Relaxed structures from a DFT study of the aqueous cleavage of the Si-O bond of Si(OH)F2-OSi(OH)3 (a cluster model of SiO2) by OH⁻; 3 further explicit waters

They can include metastable forms and fragments. Learned potentials proposed many of the starting structures.

The reactants' complex (2 F, 11 H, 9 O and 2 Si atoms, charge -1, singlet), relaxed in B3LYP-D4 in a continuum of water:
24
pbc="F F F"
O 0.98 -1.561 -0.52
Si -0.617 -1.904 -0.506
O -0.902 -3.514 -0.437
O -1.328 -1.446 -1.894
O -1.293 -1.171 0.794
Si -1.723 0.273 1.411
O -1.312 1.544 0.598
F -3.318 0.164 1.665
F -1.15 0.266 2.925
O -1.113 1.223 -2.081
O 2.106 -0.315 1.53
O 1.692 0.896 -1.899
O 1.264 2.093 0.587
H 1.394 -1.159 0.298
H -0.471 -4.033 0.258
H -1.315 -0.462 -2.069
H -0.136 1.229 -2.186
H -1.241 1.415 -1.112
H 1.857 0.617 1.306
H 1.693 -0.491 2.389
H 1.677 1.423 -1.069
H 1.539 -0.017 -1.585
H 1.453 2.96 0.975
H 0.265 1.97 0.622

The products' complex (2 F, 11 H, 9 O and 2 Si atoms, charge -1, singlet), relaxed in B3LYP-D4 in a continuum of water:
24
pbc="F F F"
O 2.308 0.652 0.502
Si 1.944 0.605 -1.088
O 1.199 -0.824 -1.434
O 3.31 0.74 -1.981
O 1.055 1.873 -1.589
Si -1.079 -0.829 1.696
O -1.68 -2.191 2.453
F -0.126 -1.847 0.62
F -1.949 0.154 2.778
O 0.382 -0.136 2.188
O -1.881 -0.137 0.406
O -1.168 2.435 -0.19
O -1.469 -0.751 -2.261
H 1.617 0.352 1.152
H 0.801 -1.305 -0.671
H -0.49 -0.787 -2.199
H -1.35 -3.021 2.079
H -1.732 -1.633 -2.563
H -1.717 -0.491 -0.499
H 0.266 0.55 2.862
H 3.968 0.032 -1.918
H -0.962 2.909 0.629
H 0.236 2.106 -1.071
H -1.486 1.544 0.099

An intermediate (2 F, 11 H, 9 O and 2 Si atoms, charge -1, singlet), relaxed in B3LYP-D4 in a continuum of water:
24
pbc="F F F"
O -0.23 -1.748 -1.245
Si -0.174 -0.158 -1.648
O -1.405 0.157 -2.671
O 1.201 0.211 -2.463
O -0.267 0.759 -0.315
Si -0.389 0.837 1.332
O -0.07 -0.555 2.219
F -2.081 0.43 1.286
F 1.303 1.234 1.475
O 2.981 0.093 -0.331
O -0.808 2.292 2.027
O -3.551 0.485 -1.024
O 1.645 -2.199 0.711
H 0.432 -2.041 -0.569
H -2.274 0.266 -2.207
H 1.993 0.224 -1.878
H -0.859 -1.087 2.393
H 3.908 0.37 -0.279
H -0.046 2.849 2.241
H 2.305 -1.552 0.384
H -4.162 -0.267 -0.995
H 2.5 0.623 0.341
H -3.081 0.465 -0.162
H 1.128 -1.69 1.375
